Relaxed structures: HfRh on amorphous Al2O3

The learned potential PET-MAD made the oxide and the electrode by melting and quenching. DFT then relaxed the atoms toward forces of 0.1 eV/Å.

A periodic stack of oxide and electrode (Al58Hf34O87Rh33), relaxed in r2SCAN:
212
Lattice="10.5 0 0 0 10.5 0 0 0 27.907" pbc="T T T"
O 8.366 2.528 0.293
Al 1.988 6.302 0.319
Al 2.541 9.315 0.364
O 0.325 6.725 0.633
O 3.93 10.268 0.565
Al 1.124 3.054 0.655
O 8.569 5.825 0.745
O 5.974 6.797 0.734
O 2.896 2.623 0.844
O 8.341 8.429 0.781
Al 8.015 10.258 0.813
Al 4.207 1.411 0.931
O 0.652 1.39 1.443
O 10.153 3.887 1.387
Al 4.667 5.81 1.421
O 1.483 9.104 1.674
O 3.048 6.361 1.814
Al 6.947 7.879 1.756
Al 10 5.611 1.956
O 6.628 9.58 2.022
O 8.79 0.725 2.087
Al 8.866 2.55 2.078
O 5.208 1.44 2.398
O 7.392 3.405 2.657
O 5.308 4.976 2.786
Al 10.441 0.746 2.997
O 0.674 6.022 3.227
Al 5.904 -0.001 3.292
Al 7.178 5.157 3.281
O 6.737 7.067 3.332
O 8.886 5.55 3.354
Al 2.329 6.375 3.43
Al 1.431 9.247 3.364
Al 6.023 2.626 3.532
O 9.94 2.313 3.665
O 1.728 0.47 3.825
O 10.191 9.609 3.801
O 2.34 7.981 4.191
O 6.722 1.176 4.358
O 2.975 5.077 4.405
Al 4.76 4.874 4.547
O 5.216 9.301 4.462
O 4.608 3.052 4.556
O 6.572 4.514 4.822
Al 10.037 5.877 4.761
Al 5.939 7.665 4.824
Al 10.17 2.856 5.327
O 0.53 4.418 5.414
O 4.858 6.434 5.51
O 10.495 7.498 5.483
Al 1.902 0.645 5.571
Al 9.939 9.228 5.556
O 8.761 5.434 5.939
O 3.634 0.852 6.018
O 8.549 2.652 5.989
Al 2.17 4.746 5.987
Al 1.863 7.985 5.974
Al 7.37 1.182 6.054
O 1.142 9.635 6.135
Al 4.646 9.875 6.14
Al 4.492 2.449 6.205
O 7.013 7.922 6.176
O 8.616 10.237 6.224
O 0.863 1.887 6.266
Al 7.456 4.068 6.32
O 2.287 6.384 6.642
O 6.207 2.59 6.712
O 3.607 8.55 6.651
O 6.174 10.429 6.769
O 3.314 3.646 6.885
Al 8.021 6.641 6.926
Al 3.985 6.852 7.271
Al 7.476 9.29 7.434
O 6.9 5.372 7.477
O 8.893 7.926 7.722
Hf 0.743 2.051 8.416
Rh 6.246 2.704 9.12
Rh 9.177 3.354 9.105
Hf 3.66 3.664 9.069
Hf 6.508 5.207 9.432
Rh 0.698 10.078 9.611
Rh 4.045 6.1 9.698
Hf 9.258 8.145 9.693
Hf 8.741 0.847 9.791
Rh 7.062 9.591 10.065
Rh 2.534 1.841 10.283
Hf 1.854 7.603 10.319
Hf 5.068 8.234 10.616
Hf 0.573 4.455 10.673
Rh 8.739 5.824 10.834
Rh 3.176 9.887 10.932
Hf 5.422 1.07 11.052
Rh 0.07 1.988 11.352
Hf 7.94 3.29 11.463
Rh 5.126 3.732 11.506
Hf 0.327 9.967 12.068
Rh 8.218 8.316 12.22
Hf 3.184 5.572 12.29
Rh 7.99 0.595 12.498
Hf 6.526 5.946 12.56
Hf 10.479 6.913 12.688
Hf 2.497 2.459 12.916
Hf 2.884 8.574 13.136
Rh 4.164 0.518 13.471
Rh 0.972 4.501 13.618
Rh 8.593 4.755 13.586
Hf 6.108 9.306 13.662
Hf 9.669 2.184 13.835
Hf 6.221 2.213 13.931
Rh 4.688 6.919 14.18
Rh 4.256 3.962 14.275
Rh 1.319 0.58 14.497
Hf 9.19 9.294 14.55
Rh 7.521 7.293 14.882
Rh 1.015 8.226 14.868
Hf 2.617 5.944 15.515
Hf 6.54 4.951 15.641
Hf 9.886 6.158 15.628
Rh 3.535 9.259 15.735
Hf 3.812 1.365 16.03
Hf 1.101 2.988 16.072
Rh 8.935 3.637 16.079
Hf 5.504 7.668 16.744
Hf 8.403 1.11 16.767
Rh 6.113 2.669 16.83
Hf 0.84 10.247 16.899
Rh 3.436 3.92 16.986
Rh 8.408 8.952 17.039
Rh 5.852 10.461 17.207
Rh 2.03 7.732 17.458
Rh 0.567 5.116 17.65
Rh 8.027 6.282 17.609
Rh 10.287 2.135 18.13
Rh 5.508 5.099 18.215
Rh 2.363 1.593 18.279
Hf 3.613 9.729 18.399
Hf 8.035 3.833 18.603
Hf 10.145 7.602 18.554
Hf 2.957 5.776 18.854
Hf 6.896 9.202 19.149
Hf 4.704 2.524 19.189
Rh 4.816 7.627 19.439
Al 6.861 6.277 19.842
O 8.491 3.902 20.476
O 10.281 7.599 20.474
O 5.436 1.457 20.846
O 2.339 5.67 20.803
O 4.213 3.597 20.979
Al 0.99 6.75 21.33
O 7.2 9.42 21.415
O 7.701 6.287 21.473
Al 3.826 8.265 21.553
Al 6.061 0.203 21.916
Al 8.742 4.83 21.919
Al 3.667 5 21.937
Al 5.265 2.804 22.248
O 10.447 5.471 22.229
Al 7.522 7.85 22.288
O 2.01 7.956 22.277
O 4.028 6.701 22.64
O 4.522 9.84 22.554
O 6.654 1.602 22.952
O 5.273 4.522 23.062
O 2.5 4.386 23.178
O 8.423 3.876 23.347
O 6.285 7.604 23.543
O 4.149 2.084 23.556
Al 0.842 4.89 23.62
O 8.737 7.718 23.607
Al 2.648 7.235 23.812
Al 3.82 0.258 23.875
Al 5.321 6.115 23.947
Al 7.724 2.483 24.074
Al 2.498 2.813 24.173
O 2.176 0.882 24.321
O 0.769 3.326 24.427
O 1.005 6.57 24.418
Al 10.096 7.664 24.674
O 2.865 8.852 24.812
O 10.451 9.433 24.919
O 9.058 1.569 25.005
O 3.831 6.493 25.028
Al 7.412 7.679 24.991
O 7.495 9.524 25.328
Al 1.577 10.028 25.255
O 4.81 0.411 25.363
Al 4.867 2.197 25.468
O 6.596 2.535 25.48
O 6.479 6.178 25.509
Al 9.015 10.373 25.604
Al 10.145 2.897 25.686
O 3.389 3.171 25.696
O 9.038 7.391 26.093
Al 3.854 7.886 26.062
O 9.448 4.329 26.273
Al 6.036 10.019 26.294
O 5.399 8.444 26.47
O 0.606 2.211 26.993
O 1.59 10.167 27.003
Al 6.059 5.707 27.133
Al 6.8 2.42 27.326
O 9.364 10.403 27.345
O 4.971 2.354 27.45
Al 3.445 3.695 27.396
O 2.75 7.713 27.423
O 6.808 0.511 27.54
O 6.87 4.247 27.492
O 4.423 5.152 27.689
Al 0.358 0.66 27.802
Al 8.636 4.263 27.773
O 1.883 4.604 27.766
Al 9.285 7.227 27.819

A periodic stack of oxide and electrode (Al58Hf34O87Rh33), relaxed in r2SCAN:
212
Lattice="10.5 0 0 0 10.5 0 0 0 27.4246" pbc="T T T"
O 7.504 2.663 0.083
O 2.721 1.766 0.293
O 7.113 7.64 0.389
Al 8.586 1.357 0.631
O 2.498 9.812 0.582
Al 2.426 7.953 0.7
Al 0.637 9.973 0.814
O 5.39 3.588 0.983
Al 7.17 4.341 0.955
O 0.541 3.144 1.149
O 4.327 8.03 1.052
Al 1.633 4.652 1.227
O 2.453 6.35 1.484
O 0.767 8.295 1.595
Al 2.728 0.772 1.734
O 0.099 5.362 1.934
O 6.634 5.694 2.119
Al 7.409 7.261 2.155
O 1.085 0.512 2.312
O 8.869 1.174 2.278
Al 9.908 3.759 2.327
Al 4.338 3.253 2.368
O 8.18 3.934 2.376
O 2.864 4.204 2.524
Al 0.202 6.972 2.626
Al 4.667 8.262 2.782
O 3.945 1.522 2.879
O 6.411 8.472 3.028
Al 2.884 5.885 3.127
O 8.969 7.247 3.072
Al 10.229 1.113 3.334
Al 6.979 4.565 3.637
O 5.253 3.93 3.746
O 4.318 6.733 3.661
O 10.284 2.89 3.816
O 3.893 9.489 3.822
O 1.436 6.528 3.914
Al 4.418 0.731 4.527
O 10.017 0.077 4.644
O 6.269 0.379 4.691
O 7.038 6.057 4.731
Al 6.613 9.159 4.697
O 7.661 3.308 4.86
Al 8.743 6.896 4.943
O 9.677 5.368 5.126
O 2.601 3.248 5.186
Al 9.408 3.642 5.184
Al 5.371 6.499 5.175
Al 4.239 3.713 5.281
O 8.072 8.587 5.385
Al 6.764 1.929 5.552
O 5.342 8.228 5.586
O 5.016 2.196 5.684
Al 1.06 6.519 5.679
O 10.285 7.737 5.702
Al 3.636 8.837 5.67
Al 9.652 9.391 5.781
O 4.457 5.286 6.035
O 3.611 0.073 6.05
O 2.59 7.527 6.195
O 10.245 2.835 6.536
Al 1.522 3.358 6.534
O 1.578 5.167 6.754
O 7.593 1.873 7.091
O 9.781 10.338 7.276
Al 9.334 1.594 7.58
Al 3.624 0.956 7.659
O 2.187 2.134 7.666
Hf 3.254 6.124 7.812
Rh 5.742 5.419 8.64
Rh 4.912 7.931 8.906
Hf 6.954 2.838 8.988
Rh 8.087 7.876 9.057
Hf 9.779 9.683 9.261
Hf 6.163 10.119 9.438
Hf 1.509 1.513 9.531
Rh 3.173 10.051 9.626
Rh 8.091 5.199 9.868
Rh 8.857 1.501 10.034
Rh 4.741 1.894 9.988
Hf 10.125 3.828 10.248
Rh 1.898 5.432 10.188
Hf 4.501 4.511 10.555
Hf 3.008 7.654 10.694
Hf 10.076 6.962 10.896
Hf 6.496 7.083 10.871
Rh 0.945 9.401 11.401
Rh 2.072 3.015 11.478
Rh 8.127 9.483 11.457
Rh 5.144 9.285 11.747
Hf 3.147 0.686 11.978
Hf 6.513 1.249 11.996
Hf 10.154 1.407 12.332
Hf 7.758 4.159 12.354
Rh 10.447 4.658 12.614
Rh 4.945 6.301 12.748
Rh 8.325 6.776 12.889
Rh 4.628 3.025 12.987
Hf 2.631 5.253 13.004
Rh 0.967 7.094 13.426
Hf 9.777 8.961 13.459
Hf 3.345 8.494 13.749
Hf 6.572 8.645 13.9
Rh 7.986 0.519 14.019
Rh 1.581 10.353 14.219
Hf 1.823 2.468 14.442
Hf 4.821 0.851 14.596
Rh 9.677 2.986 14.59
Rh 6.459 5.024 14.553
Hf 9.002 5.665 15.183
Rh 1.243 4.905 15.392
Rh 3.429 6.53 15.493
Hf 9.903 0.597 15.693
Hf 7.344 2.703 15.737
Hf 4.352 3.931 15.668
Rh 8.655 8.361 15.735
Rh 4.767 9.11 15.91
Hf 0.876 7.925 16.136
Hf 5.932 6.761 16.576
Hf 2.436 0.08 16.826
Hf 7.001 10.193 16.873
Rh 4.942 1.383 17.089
Rh 2.458 2.811 17.078
Hf 10.291 3.292 17.208
Rh 7.481 4.843 17.401
Hf 2.354 5.534 17.72
Rh 10.248 5.917 17.703
Rh 3.235 8.055 17.797
Rh 10.207 9.737 17.835
Rh 8.108 2.133 18.315
Hf 8.411 7.717 18.432
Rh 5.918 8.468 18.451
Hf 5.793 3.391 18.75
Hf 1.194 8.472 19.35
Al 3.947 9.916 19.351
Hf 8.948 4.872 19.643
O 5.061 1.915 20.225
O 8.026 8.624 20.286
O 2.434 9.893 20.369
O 7.867 0.81 20.458
O 5.027 4.342 20.579
Al 9.136 9.994 20.691
Al 9.085 2.192 20.776
O 5.159 9.815 20.817
O 10.345 0.929 20.858
Al 6.182 0.794 20.977
O 2.311 2.156 20.978
O 10.187 3.795 20.97
Al 7.817 7.054 21.12
Al 1.52 0.59 21.211
Al 3.944 2.964 21.173
O 0.083 8.735 21.197
O 5.977 7.069 21.478
Al 1.283 3.461 21.617
Al 5.859 5.324 21.747
O 2.68 4.498 21.839
O 7.618 4.999 21.758
Al 5.094 8.517 21.997
O 6.41 1.235 22.646
O 8.7 2.448 22.589
O 8.778 9.989 22.609
O 8.475 7.419 22.792
Al 9.848 8.561 22.782
O 1.493 0.151 22.983
O 4.304 2.841 22.963
Al 8.6 4.172 23.007
O 3.62 8.602 23.032
O 1.014 2.849 23.296
Al 3.602 4.428 23.332
O 5.154 5.294 23.418
Al 8.103 0.951 23.473
O 6.003 8.945 23.473
Al 2.109 9.177 23.733
O 9.974 4.965 23.824
Al 5.472 1.899 24.036
O 0.629 8.213 24.026
Al 0.75 1.306 24.128
Al 7.385 8.052 24.05
Al 0.866 4.152 24.469
O 7.692 4.298 24.54
Al 4.536 9.387 24.515
O 9.65 0.754 24.642
O 2.477 4.962 24.588
O 4.378 0.672 24.668
O 6.97 1.025 24.949
Al 6.086 5.068 25.011
O 6.894 6.723 25.119
O 8.393 8.717 25.347
O 2.851 9.483 25.307
O 5.416 3.35 25.419
O 1.763 1.558 25.533
Al 9.092 4.744 25.638
Al 0.508 7.677 25.765
O 10.474 3.582 25.903
O 9.746 6.473 26.021
O 5.478 8.98 26.029
Al 9.32 10.192 26.052
Al 3.233 0.658 26.21
Al 2.992 5.607 26.218
Al 6.407 0.001 26.293
O 4.726 6.058 26.3
Al 8.099 7.063 26.427
O 2.055 7.135 26.484
O 0.097 9.113 26.678
Al 1.118 2.488 27.013
Al 5.76 2.579 26.995
O 7.884 5.215 26.988
O 5.117 0.949 27.074
O 2.25 4.298 27.067
Al 5.404 7.558 27.106
O 7.917 10.458 27.193
O 10.246 0.934 27.341

A periodic stack of oxide and electrode (Al58Hf34O87Rh33), relaxed in r2SCAN:
212
Lattice="10.5 0 0 0 10.5 0 0 0 27.3639" pbc="T T T"
O 8.405 8.659 0.074
O 0.233 0.109 0.361
O 6.087 0.394 0.402
O 8.332 2.044 0.468
O 5.751 7.747 0.489
Al 6.709 9.238 0.664
Al 6.738 6.301 0.82
Al 9.585 7.579 0.953
Al 9.831 1.37 1.067
Al 3.916 6.737 1.16
Al 2.04 9.187 1.433
Al 2.456 1.915 1.516
O 5.331 5.513 1.587
Al 7.216 1.231 1.829
O 8.163 6.804 1.832
O 0.628 8.031 1.815
O 0.691 2.192 1.964
O 3.294 3.257 2.103
O 2.562 5.926 2.122
O 3.483 8.265 2.174
O 2.479 0.261 2.25
O 6.293 2.614 2.347
O 7.081 9.865 2.289
O 8.973 1.056 2.609
Al 5.707 4.172 2.803
Al 1.221 6.7 3.069
Al 2.846 4.495 3.156
O 10.093 5.963 3.394
Al 10.322 1.662 3.51
Al 8.338 6.304 3.548
O 7.128 4.934 3.744
Al 7.039 9.353 3.945
Al 2.449 0.553 4
O 4.415 4.678 4.006
Al 3.744 8.283 4.002
O 5.601 8.304 4.229
O 1.658 5.088 4.298
O 1.863 7.856 4.301
O 8.168 7.962 4.331
O 0.714 0.367 4.442
O 2.879 2.113 4.532
O 9.988 3.056 4.459
Al 10.476 4.774 4.761
O 3.514 9.919 4.776
O 7.168 0.266 4.933
Al 7.161 4.485 5.521
O 8.772 5.728 5.508
O 3.885 7.13 5.524
O 5.73 2.868 5.579
Al 4.269 5.408 5.604
Al 3.985 2.626 5.737
Al 5.618 7.666 5.926
Al 6.935 1.581 6.029
Al 8.751 7.512 5.953
O 5.962 5.764 6.145
Al 1.587 7.797 6.062
O 10.301 8.418 6.105
Al 0.305 10.191 6.105
O 8.041 3.043 6.214
Al 9.768 2.718 6.258
O 0.294 4.127 6.471
O 3.35 4.161 6.452
Al 3.695 10.178 6.555
O 10.041 1.088 6.728
O 5.129 9.206 6.782
O 1.955 9.539 6.826
O 7.256 7.916 6.927
O 3.87 1.387 7.05
O 1.728 6.412 7.123
Al 1.766 4.55 7.308
O 6.957 0.644 7.582
Al 6.494 9.429 7.951
Hf 6.678 6.546 8.761
Rh 6.999 3.635 8.928
Hf 4.089 2.382 9.018
Hf 2.404 6.558 9.126
Rh 4.322 8.212 9.1
Rh 10.034 0.421 9.167
Hf 1.904 9.8 9.233
Hf 7.354 1.145 9.552
Rh 4.575 5.097 9.577
Rh 1.604 4.039 9.707
Rh 8.672 5.714 9.93
Rh 4.675 0.205 10.102
Hf 9.337 8.578 10.099
Hf 9.597 3.118 10.191
Rh 6.735 8.87 10.401
Rh 2.096 1.547 10.553
Rh 1.831 7.953 11.205
Hf 6.368 3.936 11.336
Hf 0.249 5.812 11.287
Hf 4.752 7.096 11.356
Hf 0.095 0.442 11.699
Hf 3.124 4.452 11.781
Hf 7.789 6.963 12.114
Rh 4.243 2.141 12.22
Hf 3.205 9.997 12.18
Rh 8.321 2.007 12.275
Hf 6.207 0.483 12.357
Rh 0.47 3.19 12.414
Rh 8.409 9.468 12.846
Hf 0.065 8.152 13.262
Rh 5.986 5.617 13.448
Rh 5.443 8.638 13.359
Hf 8.745 4.316 13.653
Hf 2.24 2.106 13.926
Rh 0.775 5.535 13.883
Hf 3.029 7.192 13.987
Rh 1.576 9.991 14.195
Hf 5.754 2.954 14.36
Rh 3.383 4.423 14.435
Hf 9.689 1.153 14.559
Rh 7.07 0.391 14.818
Hf 4.282 0.042 15.047
Hf 7.115 8.062 15.281
Rh 9.616 9.203 15.609
Rh 8.177 2.826 15.913
Hf 9.98 6.621 15.929
Rh 7.579 5.464 15.979
Hf 0.517 3.706 16.07
Rh 4.409 8.139 16.054
Hf 4.935 5.672 16.193
Rh 1.355 1.087 16.321
Rh 2.103 6.052 16.3
Hf 1.787 8.762 16.698
Hf 3.548 2.796 16.924
Hf 6.314 1.149 17.107
Rh 3.748 0.161 17.638
Rh 7.759 9.534 17.609
Hf 9.659 1.4 17.844
Rh 9.04 4.26 18.135
Hf 8.025 6.848 18.242
Rh 10.229 8.321 18.153
Rh 1.297 3.075 18.344
Hf 6.424 4.019 18.332
Rh 3.926 4.815 18.41
Rh 3.234 7.486 18.48
Hf 5.367 8.912 18.489
Hf 0.767 5.819 18.813
O 9.77 0.682 19.862
Al 8.262 10.181 19.88
O 2.349 5.987 20.085
Al 8.13 2.558 20.234
O 7.271 6.542 20.204
O 6.615 3.654 20.375
Al 2.63 8.882 20.428
O 0.741 8.965 20.426
O 2.485 0.155 20.58
O 10.015 6.367 20.556
O 5.837 9.226 20.553
Al 8.571 5.261 20.729
O 7.407 0.987 20.85
O 4.689 1.556 20.783
Al 0.705 0.281 20.907
O 1.118 2.122 21.048
Al 2.909 1.783 21.178
Al 5.102 3.224 21.158
O 3.37 3.636 21.199
Al 6.902 7.951 21.194
Al 10.031 8.01 21.182
O 8.456 8.845 21.155
Al 5.814 0.349 21.325
O 9.089 3.56 21.376
Al 2.645 5.194 21.624
O 3.241 8.174 21.922
Al 0.217 3.279 21.963
O 0.976 4.888 22.266
O 8.493 5.827 22.588
O 6.161 7.484 22.732
O 0.486 10.418 22.689
O 5.379 3.091 22.915
O 0.007 7.688 22.851
O 5.465 0.225 23.024
O 2.923 1.525 22.989
O 3.813 5.683 22.965
Al 4.309 7.448 23.041
Al 10.254 5.966 23.076
O 0.29 2.634 23.585
Al 1.382 1.087 23.758
Al 4.5 1.724 23.792
Al 7.228 6.397 23.752
Al 0.733 8.908 23.921
Al 4.792 4.434 23.952
O 6.096 5.375 24.486
Al 5.509 9.806 24.55
O 4.347 8.386 24.62
O 10.434 5.364 24.719
O 1.928 10.042 24.668
O 3.797 3.243 24.826
O 1.623 7.469 24.934
Al 0.182 3.498 25.134
O 8.314 6.986 25.063
O 7.023 9.434 25.215
O 4.724 0.722 25.292
O 10.101 9.382 25.28
O 1.22 1.761 25.613
Al 8.504 8.711 25.645
Al 2.972 8.243 25.79
O 9.099 3.714 25.875
Al 2.63 2.862 26.05
Al 9.033 5.585 26.014
Al 1.35 6.104 26.116
O 1.56 4.264 26.166
Al 0.999 10.345 26.203
O 6.061 2.895 26.465
Al 5.123 1.515 26.829
Al 7.64 3.363 26.856
O 3.017 6.759 26.911
O 10.267 6.447 27.065
O 2.344 9.347 27.056
O 7.638 5.186 27.156
O 3.35 1.87 27.311

A periodic stack of oxide and electrode (Al58Hf34O87Rh33), relaxed in r2SCAN:
212
Lattice="10.5 0 0 0 10.5 0 0 0 27.6562" pbc="T T T"
Al 1.852 4.242 0.007
O 8.061 0.45 0.216
O 7.804 3.112 0.485
Al 4.648 5.111 0.53
Al 7.282 7.165 0.474
O 5.588 6.548 0.736
O 2.926 5.332 0.842
O 4.319 0.92 0.876
O 3.419 8.667 0.994
O 0.24 6.64 1.143
Al 1.716 7.849 1.125
Al 2.677 10.389 1.118
O 5.067 3.467 1.185
Al 0.445 2.228 1.413
O 0.965 3.889 1.506
O 6.711 8.605 1.501
Al 6.729 3.252 1.818
Al 4.968 8.112 1.792
Al 8.286 0.723 1.903
O 1.145 9.405 1.876
O 1.939 1.402 1.96
O 8.128 6.721 2.182
Al 5.133 0.815 2.445
O 6.76 1.506 2.453
O 9.63 1.803 2.471
Al 1.887 5.182 2.469
Al 9.814 6.342 2.635
O 2.203 6.936 2.681
O 8.894 9.791 2.672
Al 7.917 8.383 2.842
O 4.955 9.646 2.971
O 6.833 4.38 3.154
Al 2.593 2.342 3.335
O 4.789 7.04 3.281
O 2.975 4.083 3.387
Al 0.288 9.303 3.526
O 0.353 5.241 3.612
O 4.178 1.658 3.673
O 9.726 7.741 3.802
Al 6.321 6.2 3.969
Al 9.956 1.796 4.222
Al 3.079 7.437 4.175
O 6.951 8.079 4.346
O 1.195 2.19 4.442
O 1.83 8.846 4.489
Al 5.517 9.176 4.595
O 10.2 0.091 4.712
O 8.446 2.509 4.846
Al 7.067 4.005 4.926
Al 3.784 4.556 4.981
O 7.876 5.755 5.001
O 5.427 5.106 5.083
O 2.628 5.924 5.177
O 5.927 0.253 5.307
Al 0.954 5.239 5.314
Al 8.981 7.123 5.386
O 4.136 8.459 5.442
Al 4.585 1.62 5.465
Al 7.311 1.381 5.745
O 6.116 2.667 5.758
O 3.447 3.037 5.839
O 3.097 0.623 6.016
Al 2.675 9.378 6.007
Al 1.859 2.1 6.182
O 10.347 6.254 6.197
O 0.989 3.803 6.39
O 9.503 8.546 6.409
Al 9.872 10.305 6.456
O 8.359 0.555 6.801
O 1.785 8.268 7.134
O 0.715 0.879 7.156
Al 0.088 7.529 7.493
O 8.987 3.578 7.804
Al 0.171 4.125 7.95
Hf 5.687 8.514 8.403
Rh 7.557 10.109 8.61
Rh 8.146 6.91 8.963
Hf 2.388 8.017 9.087
Rh 3.67 10.192 9.22
Hf 0.971 0.665 9.264
Hf 8.719 2.88 9.579
Rh 10.256 8.78 9.648
Hf 3.119 4.626 9.8
Rh 0.835 3.261 10.108
Rh 5.221 6.649 10.098
Hf 5.949 0.908 10.184
Hf 0.113 6.133 10.349
Rh 3.386 2.156 10.384
Rh 5.814 3.567 10.595
Hf 7.792 8.664 10.777
Rh 9.086 0.545 11.031
Hf 7.503 5.582 11.056
Hf 4.491 8.814 11.329
Rh 2.641 6.69 11.518
Rh 2.576 0.134 11.879
Hf 0.924 8.765 12.027
Rh 9.645 4.114 12.081
Hf 0.441 1.721 12.404
Rh 2.305 3.967 12.352
Hf 7.326 2.597 12.477
Rh 6.573 10.453 12.499
Hf 4.787 4.999 12.575
Rh 9.249 7.111 12.573
Rh 6.115 7.383 12.879
Hf 4.058 1.931 13.053
Hf 0.935 5.749 13.642
Hf 8.928 9.781 13.627
Rh 7.492 5.068 13.708
Hf 3.446 7.679 13.85
Rh 4.444 9.964 13.969
Rh 1.318 2.655 14.662
Rh 0.467 8.222 14.847
Rh 5.828 3.411 14.863
Hf 9.22 3.402 14.941
Rh 6.767 8.672 14.993
Hf 1.926 10.485 14.95
Hf 6.581 0.898 15.203
Hf 8.716 6.79 15.155
Rh 9.867 0.795 15.355
Hf 3.259 4.047 15.377
Hf 5.543 6.077 15.75
Rh 2.703 6.548 15.937
Rh 3.97 1.426 15.965
Rh 0.322 5.11 16.366
Hf 4.637 9.111 16.53
Rh 7.742 4.755 16.688
Hf 8.491 9.487 16.89
Rh 8.287 1.944 17.265
Hf 0.621 2.507 17.273
Hf 5.731 3.042 17.504
Rh 6.958 7.385 17.501
Hf 1.436 8.337 17.455
Rh 5.996 0.443 17.97
Rh 3.116 3.077 18.094
Hf 9.313 6.322 18.119
Rh 0.159 10.438 18.124
Hf 2.396 5.458 18.212
Hf 3.038 0.535 18.468
Rh 4.002 7.414 18.457
Hf 6.101 8.862 19.469
Hf 8.263 0.897 19.55
Al 9.553 8.627 19.99
O 9.054 6.805 20.058
O 2.632 0.919 20.495
Al 3.248 2.722 20.547
O 10.094 1.302 20.728
O 7.968 9.274 20.715
Al 0.983 0.206 20.877
O 7.759 2.348 21.004
O 0.463 8.965 21.093
O 4.824 3.466 21.33
O 10.06 4.196 21.371
Al 4.183 7.471 21.423
O 5.583 8.657 21.422
Al 9.031 5.716 21.462
Al 9.412 2.602 21.642
Al 6.523 3.348 21.789
O 2.401 3.691 21.82
O 7.398 4.879 21.87
O 2.681 6.182 21.949
O 0.269 6.485 21.915
Al 1.156 4.917 22.077
Al 1.462 7.816 22.131
O 3.012 8.73 22.118
Al 3.905 4.784 22.301
O 5.131 6.147 22.364
Al 7.015 9.069 22.381
O 1.333 0.408 22.7
O 8.586 6.681 22.913
Al 2.996 10.258 23.035
Al 6.83 6.2 23.111
O 4.067 1.072 23.211
O 7.483 10.459 23.163
O 9.39 1.967 23.323
O 6.45 2.59 23.461
Al 10.19 6.619 23.741
O 6.59 7.944 23.728
O 0.532 4.938 23.776
Al 0.338 1.108 23.943
Al 7.736 1.436 23.896
O 0.869 7.971 23.904
O 4.249 4.122 23.976
Al 4.751 2.369 24.087
O 2.938 9.614 24.736
O 6.781 5.349 24.776
O 1.02 2.42 24.961
Al 0.194 3.977 25.177
Al 4.991 5.231 25.191
O 0.434 0.013 25.336
O 9.542 6.395 25.35
Al 5.945 8.078 25.372
Al 1.346 8.937 25.366
O 4.712 6.89 25.529
O 7.809 1.112 25.622
O 9.005 3.637 25.716
O 4.536 1.722 25.792
Al 8.223 5.254 25.818
Al 3.938 0.018 25.897
O 5.521 9.762 25.946
Al 1.279 1.378 26.419
O 4.671 4.285 26.622
O 0.77 4.962 26.556
O 7.331 8.296 26.582
Al 7.22 10.125 26.578
O 1.068 7.912 26.847
Al 8.589 2.149 26.93
O 2.436 0.113 26.991
Al 10.325 6.508 27
O 2.478 2.699 27.197
O 10.384 1.856 27.443
Al 4.281 2.53 27.405
O 8.427 5.995 27.408
